Relaxed structures: Fd-3m MgCu2(111) on Fm-3m Al(111)

1 cell of MgCu2(111) on 3 of Al(111), with [1-10] along [1-21]; the film is strained by −0.7% and −0.7% in the plane and +0.6% along its normal. The learned potential PET-MAD placed the film on the substrate, for up to three pairs of terminations. DFT then relaxed up to 6 Å on each side of the interface, with the rest of the substrate held and the rest of the film rigid, and the same atoms of each slab alone.

The interface (18 Al, 12 Cu and 6 Mg atoms), relaxed in r2SCAN+rVV10:
36
Lattice="0 4.8717 0 -4.219 -2.4359 0 0 0 38.4" pbc="T T F"
Al -1.408 0.803 7.261
Al -2.814 3.239 7.261
Al -0.002 3.239 7.261
Al -4.217 -0.816 9.579
Al -2.811 1.62 9.579
Al -1.405 4.056 9.579
Al -2.813 0 11.876
Al 0 0 11.876
Al -1.406 2.436 11.876
Al -2.813 -1.624 14.172
Al -1.406 0.812 14.172
Al 0 3.248 14.172
Al -1.412 -0.799 16.487
Al -2.861 1.65 16.487
Al -0.015 1.617 16.486
Al -2.824 0.004 18.69
Al -1.42 2.434 18.682
Al -0.021 0.001 19.41
Cu -2.16 -1.233 20.761
Cu -2.094 1.193 20.77
Cu -0.007 2.474 20.761
Mg -0.008 -0.001 22.304
Cu -1.415 2.437 22.788
Mg -2.818 0.004 23.281
Cu -0.704 1.219 24.795
Cu -2.818 2.44 24.797
Cu -0.709 3.656 24.798
Mg -2.819 0.001 26.319
Cu -0.007 0 26.803
Mg -1.413 2.435 27.283
Cu -3.524 -1.217 28.802
Cu -1.414 -0.001 28.801
Cu -3.525 1.216 28.802
Mg -1.415 2.435 30.282
Cu -2.821 0.002 30.804
Mg -0.009 0 31.24

The strained slab of Fd-3m MgCu2(111) alone (12 Cu and 6 Mg atoms), relaxed in r2SCAN+rVV10:
18
Lattice="0 4.8717 0 -4.219 -2.4359 0 0 0 24" pbc="T T F"
Cu -2.121 -1.2 6.854
Cu -4.208 0.005 6.854
Cu -2.125 1.203 6.867
Mg -0.005 0.003 8.119
Cu -1.415 2.433 8.764
Mg -2.814 0.009 9.266
Cu -0.703 1.223 10.736
Cu -2.818 2.444 10.736
Cu -0.706 3.661 10.737
Mg -2.82 -0.002 12.245
Cu -0.008 -0.002 12.729
Mg -1.415 2.433 13.209
Cu -3.525 -1.22 14.728
Cu -1.416 -0.003 14.727
Cu -3.526 1.214 14.728
Mg -1.416 2.432 16.208
Cu -2.822 0 16.73
Mg -0.01 -0.002 17.166

The interface (18 Al, 12 Cu and 6 Mg atoms), relaxed in r2SCAN+rVV10:
36
Lattice="0 4.8717 0 -4.219 -2.4359 0 0 0 38.4" pbc="T T F"
Al -1.408 0.803 7.375
Al -2.814 3.239 7.375
Al -0.002 3.239 7.375
Al -4.217 -0.816 9.693
Al -2.811 1.62 9.693
Al -1.405 4.056 9.693
Al -2.813 0 11.99
Al 0 0 11.99
Al -1.406 2.436 11.99
Al -2.813 -1.624 14.286
Al -1.406 0.812 14.286
Al 0 3.248 14.286
Al -1.439 -0.794 16.588
Al -2.832 1.643 16.584
Al -0.026 1.634 16.593
Al -2.893 -0.008 18.893
Al -4.206 2.432 18.899
Al -1.442 2.508 18.896
Cu -2.842 -1.609 20.973
Mg -1.44 0.829 21.089
Mg -0.031 3.264 21.723
Cu -2.152 -0.408 23.219
Cu -0.002 0.82 23.214
Cu -2.142 2.068 23.219
Mg -0.024 3.256 24.711
Cu -1.428 0.821 25.212
Mg -2.834 -1.614 25.723
Cu -0.728 -0.401 27.222
Cu -2.834 0.815 27.223
Cu -0.729 2.031 27.222
Mg -2.838 -1.623 28.694
Cu -0.026 3.251 29.201
Mg -1.432 0.814 29.824
Cu -3.532 -0.418 31.127
Cu -3.533 2.051 31.127
Cu -1.451 3.249 31.127

The strained slab of Fd-3m MgCu2(111) alone (12 Cu and 6 Mg atoms), relaxed in r2SCAN+rVV10:
18
Lattice="0 4.8717 0 -4.219 -2.4359 0 0 0 24" pbc="T T F"
Mg -1.409 0.821 6.841
Cu -2.816 -1.616 7.272
Mg -0.005 3.252 7.804
Cu -2.114 -0.402 9.271
Cu -0.004 0.816 9.273
Cu -2.115 2.034 9.273
Mg -0.004 3.252 10.775
Cu -1.412 0.814 11.268
Mg -2.821 -1.627 11.767
Cu -0.714 -0.41 13.26
Cu -2.819 0.806 13.261
Cu -0.715 2.023 13.26
Mg -2.823 3.24 14.732
Cu -0.011 3.243 15.239
Mg -1.417 0.806 15.862
Cu -3.517 -0.427 17.165
Cu -3.519 2.042 17.165
Cu -1.436 3.241 17.166
